Relaxed structures: P4/nmm LaOCl(001) on Fm-3m K2S(110)

9 cells of LaOCl(001) on 4 of K2S(110), with [130] along [1-1-1]; the film is strained by +3.7% and −2.2% in the plane and −0.6% along its normal. The learned potential PET-MAD placed the film on the substrate, for up to three pairs of terminations. DFT then relaxed up to 6 Å on each side of the interface, with the rest of the substrate held and the rest of the film rigid, and the same atoms of each slab alone.

The interface (54 Cl, 56 K, 54 La, 54 O and 28 S atoms), relaxed in r2SCAN+rVV10:
246
Lattice="10.4163 7.3655 0 -10.4163 7.3655 0 0 0 50.4" pbc="T T F"
K -7.815 5.657 6.655
K -2.607 5.657 6.655
K 2.601 5.657 6.655
K 7.81 5.657 6.655
K -7.815 9.076 6.657
K -2.607 9.076 6.657
K 2.602 9.076 6.657
K 7.81 9.076 6.657
S -5.212 7.364 6.824
S -0.004 7.364 6.824
S 5.204 7.364 6.824
S 10.412 7.364 6.824
S -2.61 3.683 9.172
S 2.598 3.683 9.172
S -2.61 11.048 9.172
S 2.598 11.048 9.172
K -0.003 1.86 9.284
K -5.211 5.505 9.289
K -0.003 5.505 9.289
K 5.205 5.505 9.289
K -5.211 9.226 9.284
K -0.003 9.226 9.284
K 5.205 9.226 9.284
K -0.003 12.871 9.289
S 0 0 11.836
K -2.604 1.841 11.836
K 2.604 1.841 11.836
K -7.812 5.524 11.836
K -2.604 5.524 11.836
K 2.604 5.524 11.836
K 7.812 5.524 11.836
S -5.208 7.365 11.836
S 0 7.365 11.836
S 5.208 7.365 11.836
K -2.604 9.207 11.836
K 2.604 9.207 11.836
K 0 1.841 14.44
S -2.604 3.683 14.44
S 2.604 3.683 14.44
K -5.208 5.524 14.44
K 0 5.524 14.44
K 5.208 5.524 14.44
K -5.208 9.207 14.44
K 0 9.207 14.44
K 5.208 9.207 14.44
S -2.604 11.048 14.44
S 2.604 11.048 14.44
K 0 12.889 14.44
S 0 0 17.044
K -2.604 1.841 17.044
K 2.604 1.841 17.044
K -7.812 5.524 17.044
K -2.604 5.524 17.044
K 2.604 5.524 17.044
K 7.812 5.524 17.044
S -5.208 7.365 17.044
S 0 7.365 17.044
S 5.208 7.365 17.044
K -2.604 9.207 17.044
K 2.604 9.207 17.044
K -0.026 12.822 19.549
K 0.012 1.875 19.599
K 5.215 5.481 19.59
K 5.255 9.27 19.551
S 2.615 11.047 19.616
S 2.614 3.677 19.723
S -2.572 3.788 19.683
K -5.204 5.542 19.708
K 0.019 9.184 19.705
S -2.616 10.936 19.678
K 0.036 5.572 19.756
K -5.226 9.152 19.756
S 5.281 7.409 22.007
S -0.035 14.675 22.016
K -7.904 5.591 22.103
K 7.821 5.616 22.061
K 2.725 9.132 22.098
K 7.837 9.113 22.079
K -2.647 5.6 22.342
K 2.684 5.649 22.263
K -7.852 9.077 22.284
K -2.527 9.117 22.327
S -5.264 7.273 22.476
S 0.102 7.446 22.467
Cl -4.714 3.979 24.668
Cl -0.346 10.767 24.674
Cl 1.049 4.678 24.763
Cl -6.135 10.074 24.757
Cl -1.484 1.797 24.893
Cl 6.814 5.601 24.895
Cl -8.288 6.528 24.921
Cl -2.556 7.384 24.929
Cl 3.183 8.245 24.92
La -5.426 6.983 26.002
La 0.33 7.779 26.005
La 3.824 5.315 26.247
La 6.126 8.608 26.17
La 2.66 11.061 26.231
La -0.798 13.518 26.164
La 1.504 2.078 26.253
La -1.969 4.483 26.253
La -3.12 10.275 26.254
O -6.561 5.338 27.342
O -3.705 5.729 27.342
O -0.783 6.161 27.342
O 2.071 6.551 27.339
O -7.161 8.208 27.341
O -4.308 8.599 27.344
O -1.386 9.029 27.343
O 1.47 9.421 27.349
O 0.341 0.414 27.398
O -3.148 2.869 27.434
O -0.233 3.29 27.434
O 5.561 4.104 27.432
O 4.984 6.979 27.396
O 7.872 7.38 27.364
O 4.39 9.848 27.377
O -1.94 11.889 27.431
O 0.936 12.277 27.378
O 2.665 3.697 27.458
La -2.546 7.379 28.522
La -1.4 1.632 28.61
La -4.868 4.128 28.587
La 0.922 4.959 28.604
La 6.728 5.761 28.608
La -8.3 6.563 28.552
La 3.21 8.195 28.552
La -6.01 9.802 28.605
La -0.223 10.632 28.589
Cl 1.506 2.06 29.909
Cl -1.966 4.515 29.909
Cl 3.821 5.333 29.909
Cl -5.438 6.97 29.909
Cl 0.349 7.788 29.909
Cl 6.136 8.607 29.909
Cl -3.123 10.243 29.909
Cl 2.664 11.062 29.909
Cl -0.808 13.517 29.909
Cl -1.388 1.653 31.701
Cl -4.86 4.108 31.701
Cl 0.927 4.926 31.701
Cl 6.714 5.745 31.701
Cl -8.332 6.563 31.701
Cl -2.545 7.381 31.701
Cl 3.242 8.2 31.701
Cl -6.017 9.837 31.701
Cl -0.23 10.655 31.701
La 1.503 2.062 33.027
La -1.969 4.517 33.027
La 3.817 5.335 33.027
La -5.441 6.972 33.027
La 0.345 7.791 33.027
La 6.132 8.609 33.027
La -3.127 10.246 33.027
La 2.66 11.064 33.027
La -0.812 13.519 33.027
O 0.344 0.425 34.238
O -3.128 2.88 34.238
O -0.234 3.289 34.22
O 2.659 3.699 34.238
O 5.553 4.107 34.22
O -6.6 5.336 34.238
O -3.706 5.744 34.22
O -0.813 6.154 34.238
O 2.081 6.562 34.22
O 4.974 6.973 34.238
O 7.868 7.381 34.22
O -7.178 8.199 34.22
O -4.285 8.609 34.238
O -1.391 9.018 34.22
O 1.502 9.428 34.238
O 4.396 9.836 34.22
O -1.97 11.883 34.238
O 0.924 12.291 34.22
La -1.39 1.654 35.43
La -4.862 4.109 35.43
La 0.925 4.927 35.43
La 6.712 5.746 35.43
La -8.334 6.564 35.43
La -2.547 7.382 35.43
La 3.24 8.201 35.43
La -6.02 9.838 35.43
La -0.233 10.656 35.43
Cl 1.506 2.06 36.757
Cl -1.966 4.515 36.757
Cl 3.821 5.333 36.757
Cl -5.438 6.97 36.757
Cl 0.349 7.788 36.757
Cl 6.136 8.607 36.757
Cl -3.123 10.243 36.757
Cl 2.664 11.062 36.757
Cl -0.808 13.517 36.757
Cl -1.388 1.653 38.549
Cl -4.86 4.108 38.549
Cl 0.927 4.926 38.549
Cl 6.714 5.745 38.549
Cl -8.332 6.563 38.549
Cl -2.545 7.381 38.549
Cl 3.242 8.2 38.549
Cl -6.017 9.837 38.549
Cl -0.23 10.655 38.549
La 1.505 2.066 39.894
La -1.968 4.521 39.894
La 3.819 5.339 39.894
La -5.44 6.976 39.894
La 0.347 7.794 39.894
La 6.134 8.613 39.894
La -3.125 10.249 39.894
La 2.662 11.068 39.894
La -0.81 13.523 39.894
O 0.348 0.428 41.1
O -3.124 2.883 41.1
O -0.227 3.291 41.082
O 2.663 3.701 41.1
O 5.559 4.109 41.082
O -6.596 5.338 41.1
O -3.7 5.746 41.082
O -0.809 6.156 41.1
O 2.087 6.564 41.082
O 4.978 6.975 41.1
O 7.874 7.382 41.082
O -7.172 8.201 41.082
O -4.281 8.612 41.1
O -1.385 9.019 41.082
O 1.506 9.43 41.1
O 4.402 9.838 41.082
O -1.966 11.885 41.1
O 0.93 12.293 41.082
La -1.388 1.657 42.292
La -4.86 4.112 42.292
La 0.927 4.93 42.292
La 6.714 5.748 42.292
La -8.332 6.567 42.292
La -2.545 7.385 42.292
La 3.242 8.204 42.292
La -6.017 9.84 42.292
La -0.23 10.659 42.292
Cl 1.51 2.064 43.697
Cl -1.962 4.519 43.697
Cl 3.824 5.338 43.697
Cl -5.435 6.974 43.697
Cl 0.352 7.793 43.697
Cl 6.139 8.611 43.697
Cl -3.12 10.248 43.697
Cl 2.667 11.066 43.697
Cl -0.805 13.521 43.697

The strained slab of P4/nmm LaOCl(001) alone (54 Cl, 54 La and 54 O atoms), relaxed in r2SCAN+rVV10:
162
Lattice="10.4163 7.3655 0 -10.4163 7.3655 0 0 0 32" pbc="T T F"
Cl -1.376 1.643 6.559
Cl -4.847 4.098 6.559
Cl 0.94 4.915 6.559
Cl 6.727 5.733 6.559
Cl -8.319 6.552 6.559
Cl -2.532 7.371 6.559
Cl 3.254 8.189 6.559
Cl -6.005 9.826 6.559
Cl -0.218 10.644 6.559
La 1.515 2.055 7.947
La -1.957 4.51 7.947
La 3.83 5.328 7.947
La -5.429 6.965 7.947
La 0.358 7.784 7.947
La 6.145 8.602 7.947
La -3.114 10.239 7.947
La 2.673 11.057 7.947
La -0.799 13.512 7.947
O -0.219 3.28 9.144
O 5.567 4.099 9.144
O -3.692 5.736 9.144
O 2.095 6.554 9.144
O 7.882 7.373 9.144
O -7.163 8.191 9.144
O -1.377 9.009 9.144
O 4.41 9.828 9.144
O 0.938 12.283 9.144
O 0.359 0.416 9.155
O -3.113 2.872 9.155
O 2.674 3.69 9.155
O -6.585 5.326 9.155
O -0.798 6.145 9.156
O 4.989 6.963 9.156
O -4.27 8.6 9.155
O 1.517 9.419 9.155
O -1.956 11.874 9.155
La -1.377 1.644 10.352
La -4.85 4.1 10.352
La 0.937 4.918 10.352
La 6.723 5.737 10.352
La -8.322 6.555 10.352
La -2.535 7.373 10.352
La 3.252 8.192 10.352
La -6.007 9.828 10.352
La -0.22 10.647 10.352
Cl 1.517 2.052 11.681
Cl -1.955 4.507 11.681
Cl 3.832 5.326 11.681
Cl -5.427 6.962 11.681
Cl 0.359 7.781 11.681
Cl 6.146 8.599 11.681
Cl -3.113 10.236 11.681
Cl 2.674 11.054 11.681
Cl -0.798 13.509 11.681
Cl -1.377 1.645 13.474
Cl -4.849 4.1 13.474
Cl 0.937 4.919 13.474
Cl 6.724 5.737 13.474
Cl -8.322 6.556 13.474
Cl -2.535 7.374 13.474
Cl 3.252 8.192 13.474
Cl -6.007 9.829 13.474
Cl -0.22 10.647 13.474
La 1.513 2.054 14.799
La -1.959 4.51 14.799
La 3.828 5.328 14.799
La -5.431 6.965 14.799
La 0.356 7.783 14.799
La 6.143 8.601 14.799
La -3.116 10.238 14.799
La 2.67 11.057 14.799
La -0.802 13.512 14.799
O 0.355 0.418 16.011
O -3.117 2.873 16.011
O -0.223 3.281 15.992
O 2.67 3.691 16.011
O 5.564 4.1 15.992
O -6.589 5.328 16.011
O -3.695 5.737 15.992
O -0.802 6.147 16.011
O 2.092 6.555 15.992
O 4.984 6.965 16.011
O 7.878 7.373 15.992
O -7.167 8.192 15.992
O -4.275 8.602 16.011
O -1.381 9.01 15.992
O 1.512 9.42 16.011
O 4.406 9.829 15.992
O -1.96 11.875 16.011
O 0.934 12.284 15.992
La -1.38 1.646 17.203
La -4.852 4.101 17.203
La 0.935 4.92 17.203
La 6.722 5.738 17.203
La -8.324 6.556 17.203
La -2.537 7.375 17.203
La 3.25 8.193 17.203
La -6.009 9.83 17.203
La -0.222 10.648 17.203
Cl 1.517 2.052 18.529
Cl -1.955 4.507 18.529
Cl 3.832 5.326 18.529
Cl -5.427 6.962 18.529
Cl 0.359 7.781 18.529
Cl 6.146 8.599 18.529
Cl -3.113 10.236 18.529
Cl 2.674 11.054 18.529
Cl -0.798 13.509 18.529
Cl -1.377 1.645 20.322
Cl -4.849 4.1 20.322
Cl 0.937 4.919 20.322
Cl 6.724 5.737 20.322
Cl -8.322 6.556 20.322
Cl -2.535 7.374 20.322
Cl 3.252 8.192 20.322
Cl -6.007 9.829 20.322
Cl -0.22 10.647 20.322
La 1.515 2.058 21.667
La -1.957 4.513 21.667
La 3.83 5.332 21.667
La -5.429 6.968 21.667
La 0.358 7.787 21.667
La 6.145 8.605 21.667
La -3.114 10.242 21.667
La 2.672 11.06 21.667
La -0.8 13.515 21.667
O 0.359 0.42 22.872
O -3.113 2.875 22.872
O -0.217 3.283 22.855
O 2.674 3.694 22.872
O 5.57 4.101 22.855
O -6.585 5.331 22.872
O -3.689 5.738 22.855
O -0.798 6.149 22.872
O 2.098 6.556 22.855
O 4.988 6.967 22.872
O 7.884 7.375 22.855
O -7.161 8.193 22.855
O -4.271 8.604 22.872
O -1.374 9.012 22.855
O 1.516 9.422 22.872
O 4.412 9.83 22.855
O -1.956 11.878 22.872
O 0.94 12.285 22.855
La -1.377 1.649 24.064
La -4.849 4.104 24.064
La 0.937 4.923 24.064
La 6.724 5.741 24.064
La -8.322 6.559 24.064
La -2.535 7.378 24.064
La 3.252 8.196 24.064
La -6.007 9.833 24.064
La -0.22 10.651 24.064
Cl 1.52 2.057 25.47
Cl -1.952 4.512 25.47
Cl 3.835 5.33 25.47
Cl -5.424 6.967 25.47
Cl 0.363 7.785 25.47
Cl 6.149 8.604 25.47
Cl -3.11 10.24 25.47
Cl 2.677 11.059 25.47
Cl -0.795 13.514 25.47
